Relaxed structures: P63/mmc AuSn(10-10) on I-42d ZnGeAs2(101)

3 cells of AuSn(10-10) on 2 of ZnGeAs2(101), with [0001] along [010]; the film is strained by +1.2% and −3.7% in the plane and +2.2% along its normal. The learned potential PET-MAD placed the film on the substrate, for up to three pairs of terminations. DFT then relaxed up to 6 Å on each side of the interface, with the rest of the substrate held and the rest of the film rigid, and the same atoms of each slab alone.

The strained slab of P63/mmc AuSn(10-10) alone (24 Au and 24 Sn atoms), relaxed in r2SCAN+rVV10:
48
Lattice="5.655 0 0 0 12.5163 0 0 0 26.88" pbc="T T F"
Sn 0.285 3.998 6.588
Sn 0.29 8.17 6.589
Sn 0.29 12.343 6.589
Au 1.719 1.916 7.803
Au 4.508 1.909 7.796
Au 1.72 6.081 7.801
Au 4.509 6.087 7.796
Au 1.719 10.257 7.801
Au 4.508 10.255 7.796
Sn 3.119 3.998 9.029
Sn 3.114 8.17 9.028
Sn 3.114 12.342 9.028
Sn 0.285 1.904 10.236
Sn 0.286 6.077 10.236
Sn 0.284 10.248 10.236
Au 1.707 3.99 11.532
Au 4.52 3.99 11.533
Au 1.706 8.163 11.533
Au 4.519 8.162 11.532
Au 1.706 12.334 11.533
Au 4.519 12.335 11.532
Sn 3.112 1.903 12.854
Sn 3.112 6.075 12.854
Sn 3.112 10.248 12.854
Sn 0.285 3.987 14.009
Sn 0.285 8.159 14.009
Sn 0.285 12.331 14.009
Au 1.702 1.902 15.349
Au 4.529 1.903 15.347
Au 1.702 6.074 15.349
Au 4.529 6.075 15.347
Au 1.702 10.246 15.349
Au 4.529 10.247 15.347
Sn 3.114 3.989 16.619
Sn 3.114 8.162 16.619
Sn 3.114 12.334 16.619
Sn 0.288 1.909 17.862
Sn 0.288 6.081 17.862
Sn 0.288 10.254 17.862
Au 1.688 3.995 19.085
Au 4.54 3.998 19.082
Au 1.688 8.167 19.085
Au 4.54 8.17 19.082
Au 1.688 12.339 19.085
Au 4.54 12.342 19.082
Sn 3.114 1.911 20.329
Sn 3.114 6.083 20.329
Sn 3.114 10.255 20.329
